Relaxed surfaces of ITe4 (R-3m)

Miller indices refer to the conventional cell with roughly a = 4.5 Å, c = 27.4 Å. A slab's termination, or an adsorbate's site, needn't be the most stable one. Unless it was free, the lattice is the bulk crystal's, which may come from another functional.

A (0001) slab (4 I and 16 Te atoms), relaxed in r2SCAN+rVV10 with the first 10 atoms held:
20
Lattice="4.7539 0 0 0 8.2341 0 0 0 31.3296" pbc="T T F"
Te 0 0 12.242
Te 2.377 4.117 12.242
Te 2.377 1.372 13.641
Te 0 5.489 13.641
I 0 2.745 15.665
I 2.377 6.862 15.665
Te 0 0 17.688
Te 2.377 4.117 17.688
Te 2.377 1.372 19.088
Te 0 5.489 19.088
I 0 0.048 7.462
Te 2.377 1.735 8.963
Te 0 5.546 9.088
Te 0 2.917 10.344
Te 2.377 6.801 10.646
Te 0 2.805 20.684
Te 2.377 6.69 20.985
Te 2.377 4.06 22.241
Te 0 7.871 22.367
I 2.377 1.324 23.868

A (0001) slab (2 I and 8 Te atoms), relaxed in r2SCAN+rVV10 with the first 4 atoms held:
10
Lattice="4.7539 0 0 -2.377 4.117 0 0 0 29.3061" pbc="T T F"
Te 0 0 11.618
I 2.377 1.372 13.641
Te 0 2.745 15.665
Te 0 0 17.064
Te 0 0 7.259
Te 2.377 1.372 8.54
Te 0 2.745 10.199
Te 2.377 1.372 18.808
Te 0 2.745 20.23
I 0 0 22.035

A (1 0 -1 10) slab (12 I and 48 Te atoms), relaxed in r2SCAN+rVV10 with the first 26 atoms held:
60
Lattice="9.5079 0 0 4.7539 16.1557 0 0 0 27.3364" pbc="T T F"
I 4.754 4.828 11.496
I 9.508 4.828 11.496
Te 4.754 11.297 11.507
Te 9.508 11.297 11.507
Te 4.754 14.514 11.485
Te 9.508 14.514 11.485
Te 4.754 8.227 11.766
Te 9.508 8.227 11.766
Te 7.131 14.087 13.398
Te 11.885 14.087 13.398
I 2.377 1.33 13.668
I 7.131 1.33 13.668
Te 2.377 7.799 13.679
Te 7.131 7.799 13.679
Te 7.131 11.017 13.657
Te 11.885 11.017 13.657
Te 2.377 4.73 13.939
Te 7.131 4.73 13.939
Te 4.754 10.59 15.57
Te 9.508 10.59 15.57
Te 4.754 7.52 15.83
Te 9.508 7.52 15.83
I 4.754 13.989 15.841
I 9.508 13.989 15.841
Te 4.754 4.302 15.852
Te 9.508 4.302 15.852
Te 4.754 1.869 6.702
Te 4.754 5.464 6.87
Te 9.508 15.369 7.385
I 4.754 12.099 7.467
Te 4.754 16.099 8.096
Te 2.525 5.195 8.417
Te 6.983 5.195 8.417
Te 2.412 2.344 8.486
Te 7.096 2.344 8.486
I 7.223 8.785 9.139
I 11.793 8.785 9.139
Te 7.336 11.805 9.339
Te 11.68 11.805 9.339
Te 7.126 14.801 9.505
Te 11.89 14.801 9.505
Te 9.508 1.954 10.164
Te 4.754 1.348 11.662
Te 9.508 1.277 15.645
Te 4.754 0.918 16.777
Te 2.526 7.35 17.979
Te 6.982 7.35 17.979
Te 2.598 4.377 18.098
Te 6.909 4.377 18.098
I 6.98 10.393 18.104
I 12.036 10.393 18.104
Te 2.412 0.876 18.473
Te 7.096 0.876 18.473
Te 7.001 14.197 18.73
Te 12.015 14.197 18.73
Te 4.754 4.188 19.883
I 9.508 7.404 19.962
Te 9.508 4.002 20.079
Te 4.754 13.965 20.268
Te 9.508 1.292 20.374
